Relaxed structures from a DFT study of these cases:
- an O vacancy near the interface of amorphous Al2O3 on bixbyite In2O3(001)
- an O vacancy with added 2 H near the interface of amorphous Al2O3 on bixbyite In2O3(001)

They can include metastable forms and reference structures, such as a clean host or a free molecule. Learned potentials proposed many of the starting structures, and made any amorphous part.

A periodic cell (Al44H2In48O137, charge +4), relaxed in r2SCAN:
231
Lattice="10.1571 0 0 0 10.1571 0 0 0 26.5713" pbc="T T T"
O 8.8 6.345 0.019
O 6.534 4.085 0.066
O 1.974 4.503 0.322
O 3.884 9.466 0.318
In 2.688 7.781 0.979
In 7.882 2.707 1.119
In 0.094 4.959 1.129
In 0.221 9.842 1.085
In 5.291 0.568 1.239
In 7.622 7.769 1.181
In 2.717 2.769 1.259
In 5.37 5.44 1.298
O 9.319 1.257 2.082
O 1.219 6.454 2.14
O 6.317 9.11 2.136
O 4.226 4.022 2.216
O 4.021 6.797 2.353
O 1.737 9.181 2.409
O 3.682 1.332 2.538
O 8.743 4.137 2.487
O 6.812 6.349 2.541
O 9.093 8.677 2.477
O 6.517 1.752 2.6
O 1.384 3.641 2.698
In 7.836 0.141 3.32
In 2.675 5.252 3.313
In 9.991 2.677 3.682
In 0.501 7.774 3.653
In 5.533 7.772 3.676
In 4.945 2.682 3.756
In 2.683 0.163 3.99
In 7.815 5.236 4.066
O 1.371 1.71 4.83
O 6.466 3.689 4.823
O 9.13 6.822 4.805
O 4.026 8.744 4.765
O 8.764 1.273 4.868
O 3.683 4.154 4.896
O 1.755 6.366 4.883
O 6.814 9.207 4.854
O 6.345 6.457 5.244
O 1.272 9.118 5.21
O 4.124 1.351 5.272
O 9.233 4.041 5.261
In 0.181 0.506 6.205
In 2.712 2.72 6.197
In 7.807 2.707 6.206
In 5.244 4.915 6.212
In 0.187 5.596 6.199
In 2.697 7.793 6.197
In 7.782 7.796 6.192
In 5.258 9.985 6.187
O 6.371 1.374 7.172
O 1.295 4.063 7.195
O 4.132 6.459 7.193
O 9.219 9.133 7.189
O 6.83 4.14 7.549
O 3.674 9.22 7.55
O 1.749 1.295 7.58
O 9.142 1.743 7.641
O 8.771 6.384 7.556
O 6.45 8.771 7.626
O 4.051 3.682 7.662
O 1.374 6.837 7.651
In 7.794 0.178 8.363
In 2.715 5.264 8.376
In 0.538 2.711 8.718
In 5.616 2.72 8.714
In 4.892 7.819 8.708
In 9.985 7.801 8.727
In 7.803 5.265 9.048
In 2.72 0.185 9.078
O 6.44 6.853 9.824
O 6.853 1.287 9.926
O 4.079 1.754 9.896
O 9.174 3.692 9.857
O 1.352 8.771 9.907
O 1.766 4.162 9.96
O 3.646 6.402 9.959
O 8.756 9.248 9.967
O 6.422 4.075 10.299
O 9.216 6.466 10.344
O 4.126 9.167 10.345
O 1.306 1.376 10.365
In 5.274 0.56 11.25
In 2.745 2.729 11.246
In 7.857 2.718 11.204
In 0.198 4.915 11.23
In 5.25 5.611 11.167
In 7.758 7.825 11.221
In 2.694 7.832 11.26
In 0.165 9.992 11.277
O 4.184 4.089 12.175
O 6.322 9.17 12.29
O 9.286 1.377 12.384
O 1.24 6.436 12.386
O 6.525 1.847 12.597
O 8.865 4.118 12.649
O 6.748 6.419 12.565
O 1.427 3.674 12.696
O 3.989 6.891 12.694
O 9.097 8.749 12.722
O 1.689 9.164 12.726
O 3.724 1.376 12.769
In 2.743 5.279 13.349
In 7.753 0.177 13.379
In 10.14 2.716 13.831
In 4.994 2.823 13.758
In 0.412 7.718 13.835
In 5.484 7.778 13.781
In 7.824 5.316 13.947
In 2.655 0.199 14.114
O 3.716 4.249 14.837
O 6.59 3.83 14.917
O 8.965 6.784 14.936
O 6.931 8.974 14.999
O 4.24 9.289 14.962
O 1.556 1.75 15.109
O 8.732 1.061 15.152
O 6.002 1.438 15.156
O 6.284 6.42 15.347
O 2.151 6.488 15.388
O 0.943 9.322 15.363
O 9.057 3.602 15.491
Al 7.521 2.389 15.641
Al 5.652 10.008 15.725
Al 7.77 7.718 15.969
Al 9.758 0.11 16.229
H 1.425 9.032 16.163
Al 2.985 4.932 16.274
Al 6.074 4.897 16.255
O 1.279 4.186 16.384
Al 1.378 2.439 16.719
Al 9.657 4.761 16.773
O 8.986 8.858 16.91
Al 1.589 6.894 17.005
O 4.668 4.174 17.128
O 7.648 4.961 17.255
O 7.233 2.251 17.387
O 10.1 6.413 17.362
O 0.405 1.105 17.492
O 5.817 9.955 17.453
O 7.018 7.489 17.556
O 2.873 5.984 17.801
O 1.397 8.408 17.936
H 4.214 9.378 18.048
O 2.308 2.822 18.256
O 9.646 3.82 18.344
Al 9.694 8.005 18.372
Al 4.078 3.174 18.483
Al 6.508 1.03 18.592
Al 7.883 3.443 18.567
Al 7.385 6.158 18.696
Al 6.031 8.455 18.692
O 4.17 8.666 18.718
O 4.856 1.735 19.229
Al 0.656 0.708 19.267
Al 0.952 3.591 19.344
Al 2.492 8.72 19.344
O 6.958 4.592 19.563
Al 3.071 5.853 19.564
O 8.797 6.934 19.583
O 9.723 9.471 19.579
O 6.935 9.71 19.622
O 2.33 0.273 19.7
O 7.543 2.052 19.746
O 4.066 4.364 19.735
O 6.06 6.942 19.677
O 0.271 2.175 20.187
O 1.614 4.944 20.185
O 2.221 7.301 20.277
Al 3.934 0.957 20.743
Al 8.319 9.627 20.748
Al 5.923 5.544 20.804
Al 6.487 2.583 21.069
O 4.218 6.178 21.249
Al 8.592 6.731 21.392
Al 3.785 4.08 21.528
Al 9.333 2.299 21.645
O 3.131 2.382 21.555
O 5.572 1.199 21.696
O 5.529 3.953 21.745
O 3.697 9.479 21.708
Al 1.64 6.106 21.758
O 7.29 5.727 21.916
O 7.903 8.32 21.866
O 9.106 0.55 21.954
O 7.821 3.012 22.093
O 10.054 6.071 22.099
Al 3.954 7.697 22.214
O 0.18 3.396 22.553
O 2.495 4.614 22.594
O 1.43 0.952 22.897
Al 1.837 2.817 22.868
O 2.365 7.344 22.866
Al 7.001 4.235 23.196
Al 2.89 10.149 23.17
Al 10.116 0.063 23.413
Al 6.924 8.246 23.425
Al 5.716 1.141 23.493
Al 9.969 4.915 23.526
O 5.202 7.713 23.465
O 0.07 8.562 23.942
O 6.896 9.999 23.985
O 4.074 0.927 24.062
O 6.154 2.72 24.11
O 6.124 5.375 24.21
O 8.443 4.627 24.264
O 7.94 7.326 24.486
O 1.671 3.151 24.619
O 0.908 5.845 24.58
Al 1.746 7.705 24.59
O 2.486 9.35 24.627
O 9.467 1.085 24.746
Al 4.826 6.33 24.938
Al 2.345 4.878 25.246
O 4.106 4.56 25.271
Al 7.919 0.367 25.393
Al 7.462 5.742 25.386
Al 9.425 7.78 25.432
O 3.137 6.798 25.463
Al 0.472 2.249 25.599
Al 5.29 3.264 25.576
Al 3.223 0.471 25.743
O 6.005 6.737 26.315
O 0.882 8.069 26.305
O 8.609 9.172 26.318
O 4.225 2.003 26.403
O 1.593 1.154 26.515
O 6.916 1.231 26.478
O 9.604 3.241 26.563

A periodic cell (Al44H2In48O137, charge +2), relaxed in r2SCAN:
231
Lattice="10.1571 0 0 0 10.1571 0 0 0 26.5713" pbc="T T T"
O 6.503 4.049 0.092
O 1.981 4.515 0.31
O 3.889 9.461 0.335
In 2.684 7.771 0.953
In 7.885 2.704 1.103
In 0.091 4.963 1.09
In 7.614 7.757 1.145
In 0.22 9.828 1.059
In 5.294 0.57 1.242
In 2.713 2.771 1.246
In 5.358 5.439 1.256
O 9.325 1.25 2.071
O 1.207 6.447 2.132
O 6.322 9.102 2.123
O 4.217 4.031 2.211
O 4.019 6.796 2.332
O 1.734 9.177 2.4
O 3.681 1.338 2.538
O 8.747 4.141 2.466
O 6.805 6.345 2.514
O 9.087 8.667 2.457
O 6.518 1.751 2.608
O 1.383 3.64 2.683
In 7.841 0.137 3.304
In 2.67 5.254 3.298
In 0.5 7.778 3.639
In 4.942 2.692 3.748
In 9.988 2.681 3.665
In 5.532 7.773 3.656
In 2.678 0.169 3.979
In 7.815 5.244 4.045
O 4.026 8.749 4.744
O 8.761 1.284 4.85
O 1.371 1.722 4.816
O 6.464 3.704 4.808
O 9.127 6.829 4.788
O 6.812 9.212 4.839
O 3.682 4.166 4.887
O 1.756 6.376 4.869
O 9.235 4.053 5.242
O 6.343 6.465 5.225
O 1.271 9.128 5.197
O 4.119 1.361 5.264
In 0.179 0.521 6.195
In 2.71 2.736 6.194
In 7.804 2.721 6.195
In 5.243 4.93 6.21
In 0.187 5.61 6.194
In 2.7 7.804 6.189
In 7.781 7.806 6.185
In 5.256 9.995 6.177
O 6.367 1.391 7.154
O 1.299 4.084 7.187
O 4.133 6.476 7.192
O 9.214 9.148 7.156
O 6.834 4.157 7.531
O 8.773 6.398 7.538
O 3.669 9.239 7.527
O 1.741 1.315 7.558
O 9.141 1.761 7.62
O 4.051 3.708 7.649
O 1.378 6.852 7.636
O 6.444 8.786 7.609
In 7.788 0.2 8.357
In 2.719 5.287 8.398
In 0.529 2.739 8.715
In 5.613 2.74 8.717
In 4.891 7.841 8.714
In 9.998 7.828 8.719
In 7.817 5.272 9.046
In 2.711 0.211 9.067
O 9.167 3.711 9.844
O 6.453 6.86 9.797
O 6.842 1.315 9.915
O 4.056 1.786 9.862
O 1.363 8.801 9.893
O 8.769 9.265 9.908
O 1.751 4.192 9.957
O 3.662 6.434 9.975
O 1.284 1.419 10.329
O 6.412 4.09 10.278
O 9.249 6.482 10.313
O 4.12 9.197 10.303
In 5.24 0.589 11.246
In 7.848 2.746 11.227
In 5.287 5.643 11.191
In 7.779 7.833 11.188
In 2.722 2.762 11.262
In 0.191 4.931 11.267
In 2.72 7.88 11.286
In 0.156 10.05 11.262
O 4.161 4.157 12.151
O 6.317 9.157 12.184
O 9.237 1.401 12.376
O 1.28 6.474 12.383
O 6.869 6.357 12.542
O 6.489 1.855 12.595
O 8.82 4.152 12.611
O 9.094 8.815 12.614
O 3.675 1.413 12.697
O 1.429 3.719 12.733
O 1.698 9.228 12.688
O 4.046 6.982 12.752
In 7.687 0.167 13.374
In 2.768 5.344 13.422
In 4.966 2.86 13.706
In 0.363 7.784 13.745
In 5.703 7.685 13.772
In 10.086 2.762 13.853
In 7.913 5.298 14.123
In 2.739 0.1 14.183
O 3.822 4.267 14.824
O 8.922 7.019 14.861
O 6.91 8.992 14.864
O 6.671 3.645 15.036
O 5.74 1.334 15.096
O 8.631 1.179 15.162
O 1.138 1.555 15.184
O 9.283 4.069 15.314
O 6.168 6.207 15.256
O 0.908 9.193 15.303
O 2.245 6.384 15.44
Al 7.204 2.076 15.71
Al 7.955 8.089 15.929
Al 9.993 0.377 16.085
Al 4.522 0.62 16.064
H 1.298 8.883 16.14
Al 6.016 4.786 16.262
Al 3.121 4.886 16.336
O 1.551 3.972 16.476
Al 1.802 2.212 16.838
Al 10.053 4.633 16.753
O 3.539 1.804 16.878
O 9.095 9.116 16.895
Al 1.621 6.852 17.028
O 4.644 4.191 17.199
O 10.114 6.337 17.254
O 7.479 4.809 17.373
O 7.115 7.569 17.386
O 5.434 10.047 17.393
O 7.2 2.022 17.482
O 0.572 1.071 17.568
O 2.876 5.959 17.854
O 1.415 8.372 17.941
H 4.72 9.532 17.94
O 9.627 3.811 18.337
Al 3.995 2.964 18.418
Al 7.879 3.367 18.441
Al 7.712 6.238 18.374
Al 9.756 8.259 18.381
O 2.196 2.801 18.612
Al 6.452 0.814 18.682
Al 5.955 8.059 18.701
O 4.247 8.421 18.748
Al 0.755 0.765 19.332
O 6.247 6.445 19.341
Al 2.616 8.66 19.294
O 4.931 1.674 19.367
Al 0.89 3.601 19.451
O 8.902 7.003 19.478
O 6.82 9.382 19.467
Al 3.134 5.817 19.599
O 9.723 9.582 19.615
O 2.406 0.199 19.743
O 6.825 3.848 19.722
O 4.085 4.259 19.75
O 7.655 1.423 19.959
O 1.585 4.983 20.217
O 0.22 2.178 20.281
O 2.235 7.301 20.311
Al 5.94 5.256 20.626
Al 8.191 9.85 20.654
Al 3.959 0.886 20.779
Al 6.51 2.51 20.939
O 4.357 6.248 21.081
Al 8.551 6.788 21.294
Al 3.784 3.942 21.515
O 3.122 2.282 21.624
O 5.584 1.15 21.734
Al 9.3 2.241 21.72
O 7.317 5.641 21.715
Al 1.613 6.132 21.704
O 5.497 3.885 21.841
O 7.818 8.373 21.762
O 3.726 9.449 21.763
O 9.116 0.5 22.046
O 7.776 2.925 22.105
O 10.016 6.126 22.068
Al 3.979 7.659 22.143
O 0.16 3.385 22.602
O 2.521 4.587 22.56
Al 1.827 2.8 22.878
O 2.416 7.279 22.869
O 1.442 0.933 22.963
Al 6.949 4.191 23.13
Al 2.92 10.139 23.191
Al 10.133 0.025 23.426
O 5.199 7.699 23.45
Al 6.915 8.272 23.355
Al 5.731 1.147 23.496
Al 9.931 4.949 23.466
O 0.11 8.52 23.941
O 6.891 9.99 24.002
O 4.099 0.904 24.109
O 6.171 2.7 24.164
O 8.414 4.635 24.208
O 6.122 5.381 24.151
O 7.948 7.347 24.417
O 1.715 3.123 24.637
O 0.901 5.819 24.556
Al 1.767 7.68 24.561
O 2.502 9.324 24.643
O 9.487 1.043 24.784
Al 4.828 6.342 24.88
Al 2.348 4.855 25.217
O 4.117 4.564 25.272
Al 7.463 5.774 25.291
Al 7.919 0.347 25.389
Al 9.435 7.762 25.399
O 3.141 6.788 25.464
Al 0.484 2.232 25.585
Al 5.279 3.254 25.581
Al 3.234 0.456 25.745
O 6.019 6.73 26.273
O 0.881 8.05 26.309
O 8.611 9.14 26.301
O 4.226 1.998 26.424
O 1.6 1.144 26.526
O 6.941 1.189 26.511
O 9.613 3.233 26.546
O 8.793 6.335 26.537

A periodic cell (Al44H2In48O137, charge +2), relaxed in r2SCAN:
231
Lattice="10.1571 0 0 0 10.1571 0 0 0 26.5713" pbc="T T T"
O 6.57 4.066 0.084
O 1.947 4.528 0.19
O 3.871 9.449 0.303
In 2.663 7.748 0.909
In 0.092 4.97 1.013
In 7.877 2.703 1.124
In 7.588 7.739 1.133
In 0.208 9.81 1.061
In 5.271 0.554 1.231
In 2.714 2.812 1.174
In 5.304 5.419 1.179
O 9.313 1.233 2.083
O 1.199 6.429 2.11
O 6.307 9.095 2.126
O 4.213 4.019 2.207
O 3.998 6.784 2.301
O 1.728 9.147 2.397
O 3.665 1.339 2.518
O 8.772 4.14 2.467
O 6.769 6.311 2.495
O 9.073 8.643 2.454
O 6.509 1.733 2.61
O 1.395 3.627 2.645
In 7.833 0.119 3.299
In 2.667 5.237 3.274
In 10.004 2.67 3.642
In 5.524 7.735 3.633
In 0.498 7.753 3.62
In 4.931 2.676 3.729
In 2.683 0.147 3.951
In 7.808 5.22 4.021
O 4.034 8.722 4.739
O 1.375 1.702 4.811
O 6.466 3.668 4.817
O 9.134 6.799 4.786
O 6.82 9.181 4.84
O 8.77 1.256 4.857
O 3.679 4.144 4.89
O 1.759 6.347 4.859
O 9.236 4.023 5.24
O 6.35 6.436 5.225
O 1.281 9.101 5.194
O 4.132 1.33 5.26
In 0.189 0.492 6.185
In 2.721 2.702 6.184
In 7.817 2.686 6.191
In 5.255 4.89 6.202
In 0.196 5.572 6.177
In 2.709 7.771 6.172
In 7.794 7.775 6.172
In 5.274 9.966 6.163
O 6.384 1.35 7.185
O 1.304 4.045 7.195
O 4.143 6.435 7.183
O 9.231 9.116 7.171
O 8.788 6.36 7.543
O 3.697 9.196 7.528
O 1.764 1.276 7.561
O 9.153 1.729 7.641
O 6.847 4.114 7.553
O 1.394 6.81 7.63
O 6.47 8.752 7.611
O 4.069 3.659 7.661
In 7.809 0.159 8.372
In 2.728 5.237 8.386
In 0.556 2.689 8.723
In 5.635 2.693 8.732
In 4.922 7.795 8.691
In 10.015 7.78 8.709
In 7.844 5.226 9.049
In 2.762 0.174 9.056
O 6.479 6.831 9.81
O 4.101 1.73 9.899
O 9.191 3.65 9.893
O 3.684 6.387 9.947
O 1.401 8.757 9.869
O 8.793 9.215 9.938
O 6.868 1.25 9.977
O 1.786 4.123 9.971
O 1.336 1.357 10.331
O 6.455 4.037 10.307
O 9.26 6.421 10.323
O 4.19 9.148 10.321
In 5.289 5.591 11.154
In 7.819 7.782 11.207
In 5.271 0.537 11.309
In 2.756 2.676 11.286
In 7.871 2.689 11.266
In 0.216 4.863 11.269
In 2.75 7.836 11.253
In 0.228 9.979 11.258
O 4.191 4.093 12.139
O 1.303 6.423 12.29
O 9.34 1.369 12.354
O 6.368 9.138 12.378
O 6.863 6.313 12.516
O 9.155 8.752 12.638
O 6.543 1.796 12.699
O 1.455 3.644 12.741
O 8.89 4.055 12.733
O 4.074 6.922 12.7
O 1.761 9.172 12.687
O 3.732 1.328 12.786
In 7.882 0.156 13.378
In 2.774 5.305 13.362
In 4.936 2.856 13.757
In 5.692 7.606 13.773
In 0.469 7.693 13.762
In 0.066 2.637 13.908
In 7.833 5.216 14.069
In 2.747 10.05 14.318
H 5.564 0.565 14.357
O 8.888 6.893 14.727
O 3.759 4.252 14.818
O 6.614 3.568 15.048
O 7.022 8.919 15.039
O 5.621 1.161 15.113
O 8.764 1.05 15.15
O 1.255 1.369 15.205
O 6.155 6.141 15.205
O 2.119 6.362 15.213
O 1.014 8.83 15.453
O 9.14 3.691 15.579
Al 7.807 2.429 15.786
H 6.584 9.424 15.757
Al 8.171 7.856 16.03
Al 0.047 0.124 16.137
Al 4.463 0.515 16.333
Al 5.996 4.766 16.292
Al 2.977 4.987 16.283
O 1.461 3.952 16.37
Al 1.491 7.258 16.685
Al 10.024 4.668 16.847
O 3.546 1.833 16.933
Al 1.806 2.242 16.884
O 9.095 9.066 16.954
O 10.049 6.442 17.073
O 4.552 4.313 17.156
O 7.284 2.093 17.431
O 7.471 4.815 17.382
O 7.072 7.537 17.353
O 5.57 9.901 17.428
O 0.565 1.108 17.585
O 2.68 6.148 17.658
O 1.311 8.5 18.009
Al 3.995 3.162 18.449
Al 7.543 6.236 18.45
O 9.667 3.96 18.493
Al 5.843 8.298 18.541
Al 9.735 8.267 18.479
Al 6.45 0.877 18.623
O 2.202 2.982 18.593
Al 7.936 3.326 18.598
O 4.092 8.071 18.852
O 4.946 1.828 19.33
Al 3.432 6.293 19.349
O 6.102 6.612 19.348
Al 2.532 8.755 19.269
Al 0.703 0.801 19.355
O 8.824 7.003 19.473
O 6.783 9.487 19.513
Al 0.968 3.684 19.614
O 4.117 4.558 19.649
O 2.407 0.297 19.706
O 6.803 4.021 19.7
O 9.665 9.633 19.675
O 7.64 1.621 19.851
O 2.046 7.335 20.169
O 0.209 2.222 20.302
Al 5.822 5.356 20.602
O 1.777 4.848 20.655
Al 8.131 9.929 20.682
Al 3.92 1.033 20.762
Al 6.42 2.646 20.893
O 4.256 6.352 21.148
Al 8.436 6.858 21.287
O 3.047 2.445 21.5
Al 3.58 4.237 21.478
Al 1.475 6.394 21.547
O 5.56 1.232 21.692
O 7.191 5.745 21.718
O 3.696 9.509 21.727
Al 9.293 2.339 21.759
O 5.378 3.969 21.767
O 7.775 8.453 21.778
O 7.743 3.043 22.034
O 9.928 6.207 22.007
O 9.035 0.6 22.058
Al 3.965 7.745 22.205
O 0.21 3.447 22.626
O 2.333 7.36 22.789
O 1.411 0.943 22.887
Al 1.895 2.815 22.942
Al 6.868 4.277 23.071
O 2.785 4.471 23.07
Al 2.872 10.156 23.163
Al 10.096 0.063 23.4
Al 9.906 5.016 23.423
Al 6.879 8.331 23.37
Al 5.684 1.207 23.461
O 5.169 7.777 23.496
O 0.066 8.556 23.918
O 6.845 10.049 23.995
O 4.045 0.945 24.061
O 6.13 2.757 24.125
O 8.371 4.695 24.137
O 6.063 5.422 24.151
O 7.911 7.383 24.409
O 0.877 5.852 24.507
Al 1.722 7.68 24.531
O 2.463 9.341 24.615
O 1.707 2.986 24.705
O 9.456 1.045 24.779
Al 4.819 6.393 24.918
Al 2.405 4.779 25.032
Al 7.444 5.788 25.271
Al 7.885 0.365 25.387
O 3.129 6.824 25.378
Al 9.403 7.788 25.382
Al 0.448 2.191 25.623
Al 5.321 3.258 25.61
O 4.191 4.627 25.553
Al 3.204 0.459 25.726
O 6.031 6.777 26.28
O 0.855 8.056 26.286
O 8.578 9.157 26.303
O 4.226 1.983 26.403
O 6.906 1.22 26.502
O 9.575 3.215 26.547
O 8.782 6.345 26.509
O 1.569 1.103 26.566

A periodic cell (Al44H2In48O137, charge +2), relaxed in r2SCAN:
231
Lattice="10.1571 0 0 0 10.1571 0 0 0 26.5713" pbc="T T T"
O 6.492 4.068 0.106
O 1.982 4.525 0.31
O 3.891 9.5 0.335
In 2.697 7.799 0.95
In 7.891 2.729 1.106
In 0.094 4.991 1.088
In 7.616 7.785 1.147
In 0.23 9.857 1.057
In 5.307 0.594 1.238
In 2.719 2.786 1.252
In 5.37 5.46 1.27
O 9.336 1.269 2.081
O 1.223 6.459 2.135
O 6.324 9.122 2.136
O 4.227 4.048 2.225
O 4.028 6.816 2.34
O 1.742 9.195 2.405
O 3.694 1.351 2.547
O 8.763 4.153 2.477
O 6.821 6.359 2.529
O 9.097 8.683 2.466
O 6.532 1.764 2.62
O 1.399 3.649 2.697
In 7.851 0.145 3.307
In 2.687 5.261 3.3
In 0.511 7.785 3.636
In 10.008 2.679 3.668
In 5.552 7.774 3.664
In 4.954 2.696 3.752
In 2.703 0.163 3.982
In 7.828 5.239 4.053
O 1.39 1.711 4.826
O 6.484 3.689 4.829
O 9.152 6.817 4.793
O 4.048 8.741 4.758
O 8.784 1.271 4.864
O 3.697 4.157 4.905
O 1.773 6.367 4.873
O 6.838 9.203 4.851
O 6.363 6.452 5.242
O 1.298 9.113 5.206
O 4.149 1.348 5.276
O 9.25 4.036 5.253
In 0.204 0.502 6.2
In 2.734 2.715 6.201
In 7.828 2.696 6.205
In 5.268 4.905 6.223
In 0.214 5.585 6.19
In 2.725 7.781 6.19
In 7.809 7.787 6.188
In 5.286 9.979 6.184
O 6.4 1.36 7.186
O 1.315 4.052 7.205
O 4.152 6.443 7.195
O 9.247 9.122 7.169
O 8.8 6.363 7.54
O 3.709 9.204 7.535
O 1.778 1.282 7.57
O 9.169 1.734 7.641
O 6.856 4.119 7.555
O 1.409 6.816 7.64
O 6.481 8.761 7.62
O 4.08 3.668 7.673
In 7.825 0.164 8.379
In 2.737 5.241 8.405
In 0.567 2.692 8.734
In 5.642 2.696 8.741
In 4.932 7.798 8.706
In 10.028 7.783 8.715
In 7.858 5.218 9.05
In 2.766 0.172 9.067
O 6.49 6.808 9.788
O 4.105 1.729 9.905
O 9.197 3.643 9.893
O 1.414 8.752 9.879
O 8.815 9.211 9.925
O 6.878 1.259 9.96
O 1.788 4.12 9.982
O 3.696 6.383 9.959
O 1.337 1.349 10.338
O 6.461 4.029 10.308
O 9.277 6.406 10.306
O 4.18 9.147 10.318
In 5.304 5.586 11.16
In 7.837 7.758 11.184
In 5.289 0.528 11.291
In 2.747 2.668 11.294
In 7.879 2.682 11.268
In 0.214 4.853 11.284
In 2.754 7.829 11.266
In 0.241 9.963 11.27
O 4.19 4.081 12.131
O 6.412 9.107 12.219
O 1.307 6.415 12.281
O 9.33 1.344 12.353
O 6.867 6.293 12.508
O 9.196 8.71 12.612
O 6.556 1.772 12.684
O 8.877 4.06 12.722
O 4.085 6.932 12.708
O 1.771 9.152 12.721
O 3.729 1.321 12.78
O 1.449 3.623 12.768
In 7.879 0.08 13.341
In 2.788 5.296 13.339
In 4.962 2.808 13.712
In 5.721 7.659 13.73
In 0.461 7.653 13.795
In 0.009 2.62 13.915
In 7.818 5.213 14.095
In 2.768 10.062 14.306
O 8.823 6.931 14.736
O 3.838 4.293 14.814
O 6.889 9.009 14.922
H 6.18 0.328 14.953
O 6.526 3.61 15.025
O 8.727 1.02 15.152
O 5.85 1.229 15.232
O 1.217 1.31 15.178
O 6.149 6.216 15.223
O 2.03 6.302 15.165
O 9.009 3.655 15.521
O 1.027 8.779 15.514
Al 7.595 2.311 15.738
Al 7.938 7.934 15.927
Al 10.149 0.073 16.11
Al 4.487 0.544 16.244
Al 5.831 4.799 16.222
Al 2.902 4.923 16.221
O 1.413 3.855 16.274
Al 9.976 4.601 16.724
Al 1.398 7.222 16.664
H 6.464 9.73 16.702
Al 1.767 2.147 16.835
O 3.532 1.79 16.913
O 9.024 9.011 16.905
O 10.019 6.331 17.03
O 4.457 4.276 17.19
O 5.756 10.005 17.317
O 7.293 4.876 17.367
O 6.971 7.604 17.376
O 7.236 2.101 17.48
O 0.572 0.988 17.57
O 2.59 6.09 17.571
O 1.243 8.323 18.143
O 9.537 3.85 18.316
Al 3.919 3.069 18.442
Al 7.795 3.477 18.445
Al 7.476 6.288 18.423
O 2.115 2.914 18.522
Al 9.646 8.246 18.458
O 4.109 8.494 18.566
Al 6.469 0.909 18.727
Al 5.79 8.235 18.654
O 4.889 1.743 19.313
Al 2.777 5.788 19.283
Al 2.583 8.677 19.285
Al 0.676 0.706 19.351
Al 0.773 3.6 19.425
O 6.082 6.618 19.433
O 8.787 6.971 19.459
O 6.726 9.467 19.535
O 6.766 3.975 19.734
O 3.908 4.443 19.712
O 9.585 9.595 19.657
O 2.337 0.217 19.798
O 7.624 1.519 19.989
O 1.338 5.08 20.094
O 0.174 2.166 20.253
O 2.428 7.24 20.32
Al 5.926 5.4 20.729
Al 8.097 9.895 20.712
Al 3.922 0.969 20.789
Al 6.476 2.606 20.961
Al 8.538 6.834 21.307
Al 3.787 4.217 21.533
O 4.452 6.132 21.498
O 3.131 2.441 21.581
O 5.564 1.208 21.718
Al 9.264 2.27 21.705
Al 1.611 6.198 21.675
O 5.488 3.904 21.829
O 7.347 5.672 21.761
O 7.778 8.404 21.792
O 3.742 9.486 21.77
O 9.08 0.539 22.068
O 7.76 2.974 22.116
O 10.018 6.214 22.073
Al 3.983 7.676 22.207
O 2.385 4.685 22.491
O 0.132 3.418 22.564
Al 1.817 2.859 22.814
O 1.451 0.972 22.923
O 2.367 7.377 22.865
Al 6.955 4.236 23.145
Al 2.916 0.002 23.191
Al 10.139 0.077 23.422
Al 9.948 4.995 23.445
Al 6.896 8.326 23.397
Al 5.718 1.199 23.483
O 5.178 7.798 23.556
O 0.096 8.578 23.959
O 6.892 10.053 24.005
O 4.091 0.943 24.105
O 6.17 2.743 24.17
O 8.433 4.684 24.211
O 6.131 5.425 24.171
O 7.94 7.399 24.446
O 1.701 3.184 24.591
O 0.887 5.875 24.575
Al 1.751 7.729 24.564
O 2.48 9.379 24.659
O 9.499 1.092 24.786
Al 4.834 6.398 24.889
O 4.103 4.606 25.241
Al 2.334 4.903 25.221
Al 7.478 5.817 25.294
Al 7.93 0.394 25.387
Al 9.435 7.807 25.41
O 3.133 6.83 25.474
Al 0.495 2.287 25.571
Al 5.268 3.301 25.575
Al 3.239 0.499 25.741
O 6.023 6.76 26.298
O 0.878 8.094 26.328
O 8.613 9.186 26.314
O 4.232 2.036 26.427
O 1.609 1.2 26.525
O 6.952 1.219 26.524
O 9.616 3.265 26.552
O 8.799 6.37 26.551
